Relaxed surfaces of Sc3InO2 (Pmmn)

Miller indices refer to the conventional cell with roughly a = 3.5 Å, b = 10.7 Å, c = 5.8 Å. A slab's termination, or an adsorbate's site, needn't be the most stable one. Unless it was free, the lattice is the bulk crystal's, which may come from another functional.

A (001) slab with N added as an adsorbate (8 In, 1 N, 16 O and 24 Sc atoms), relaxed in RPBE with the first 30 atoms held:
49
Lattice="7.1205 0 0 0 10.8178 0 0 0 25.1907" pbc="T T F"
In 2.67 8.113 6.273
In 6.23 8.113 6.273
Sc 0.89 5.727 7.119
Sc 4.45 5.727 7.119
Sc 0.89 10.5 7.119
Sc 4.45 10.5 7.119
O 2.67 0.69 7.619
O 6.23 0.69 7.619
O 2.67 4.719 7.619
O 6.23 4.719 7.619
Sc 2.67 2.704 7.666
Sc 6.23 2.704 7.666
O 0.89 6.116 9.154
O 4.45 6.116 9.154
O 0.89 10.111 9.154
O 4.45 10.111 9.154
Sc 0.89 8.113 9.555
Sc 4.45 8.113 9.555
Sc 2.67 0.173 9.751
Sc 6.23 0.173 9.751
Sc 2.67 5.236 9.751
Sc 6.23 5.236 9.751
In 0.89 2.704 10.583
In 4.45 2.704 10.583
In 2.67 8.113 12.107
In 6.23 8.113 12.107
Sc 0.89 5.581 12.94
Sc 4.45 5.581 12.94
Sc 0.89 10.645 12.94
Sc 4.45 10.645 12.94
Sc 6.23 2.68 12.977
Sc 2.67 2.747 13.273
O 6.23 4.624 13.438
O 6.23 0.729 13.499
O 2.67 0.705 13.571
O 2.67 4.77 13.614
O 0.677 6.101 14.992
O 4.663 6.1 14.992
Sc 1.064 8.122 15.014
Sc 4.276 8.122 15.014
O 0.787 10.177 15.164
O 4.553 10.177 15.164
Sc 6.231 0.575 15.541
Sc 6.23 4.849 15.485
Sc 2.67 0.226 15.588
Sc 2.67 5.588 15.681
N 2.67 7.702 16.058
In 1.145 2.795 16.452
In 4.196 2.795 16.451

A (001) slab with N added as an adsorbate (8 In, 1 N, 16 O and 24 Sc atoms), relaxed in RPBE with the first 30 atoms held:
49
Lattice="7.1205 0 0 0 10.8178 0 0 0 25.1907" pbc="T T F"
In 2.67 8.113 6.273
In 6.23 8.113 6.273
Sc 0.89 5.727 7.119
Sc 4.45 5.727 7.119
Sc 0.89 10.5 7.119
Sc 4.45 10.5 7.119
O 2.67 0.69 7.619
O 6.23 0.69 7.619
O 2.67 4.719 7.619
O 6.23 4.719 7.619
Sc 2.67 2.704 7.666
Sc 6.23 2.704 7.666
O 0.89 6.116 9.154
O 4.45 6.116 9.154
O 0.89 10.111 9.154
O 4.45 10.111 9.154
Sc 0.89 8.113 9.555
Sc 4.45 8.113 9.555
Sc 2.67 0.173 9.751
Sc 6.23 0.173 9.751
Sc 2.67 5.236 9.751
Sc 6.23 5.236 9.751
In 0.89 2.704 10.583
In 4.45 2.704 10.583
In 2.67 8.113 12.107
In 6.23 8.113 12.107
Sc 0.89 5.581 12.94
Sc 4.45 5.581 12.94
Sc 0.89 10.645 12.94
Sc 4.45 10.645 12.94
Sc 2.67 2.704 12.957
Sc 6.23 2.704 13.346
O 2.67 0.76 13.464
O 2.67 4.649 13.464
O 6.23 0.659 13.642
O 6.23 4.75 13.642
Sc 0.728 8.113 14.888
Sc 4.613 8.113 14.888
O 1.087 6.085 15.101
O 4.254 6.085 15.101
O 1.087 10.141 15.101
O 4.254 10.141 15.101
Sc 2.67 0.588 15.507
Sc 2.67 4.821 15.507
Sc 6.23 5.527 15.639
Sc 6.23 10.7 15.639
N 6.23 8.113 15.971
In 0.618 2.704 16.443
In 4.723 2.704 16.443

A (001) slab (8 In, 16 O and 24 Sc atoms), relaxed in RPBE with the first 30 atoms held:
48
Lattice="7.1205 0 0 0 10.8178 0 0 0 25.1907" pbc="T T F"
In 2.67 8.113 6.273
In 6.23 8.113 6.273
Sc 0.89 5.727 7.119
Sc 4.45 5.727 7.119
Sc 0.89 10.5 7.119
Sc 4.45 10.5 7.119
O 2.67 0.69 7.619
O 6.23 0.69 7.619
O 2.67 4.719 7.619
O 6.23 4.719 7.619
Sc 2.67 2.704 7.666
Sc 6.23 2.704 7.666
O 0.89 6.116 9.154
O 4.45 6.116 9.154
O 0.89 10.111 9.154
O 4.45 10.111 9.154
Sc 0.89 8.113 9.555
Sc 4.45 8.113 9.555
Sc 2.67 0.173 9.751
Sc 6.23 0.173 9.751
Sc 2.67 5.236 9.751
Sc 6.23 5.236 9.751
In 0.89 2.704 10.583
In 4.45 2.704 10.583
In 2.67 8.113 12.107
In 6.23 8.113 12.107
Sc 0.89 5.581 12.94
Sc 4.45 5.581 12.94
Sc 0.89 10.645 12.94
Sc 4.45 10.645 12.94
Sc 6.23 2.705 13.05
Sc 2.67 2.705 13.25
O 6.23 0.731 13.542
O 6.23 4.679 13.542
O 2.67 0.679 13.591
O 2.67 4.732 13.59
Sc 1.028 8.112 14.754
Sc 4.312 8.112 14.754
O 0.776 6.157 15.215
O 4.565 6.156 15.215
O 0.778 10.069 15.208
O 4.562 10.069 15.209
Sc 2.67 0.152 15.592
Sc 6.231 0.459 15.574
Sc 6.23 4.945 15.574
Sc 2.67 5.257 15.592
In 1.096 2.703 16.398
In 4.244 2.703 16.397
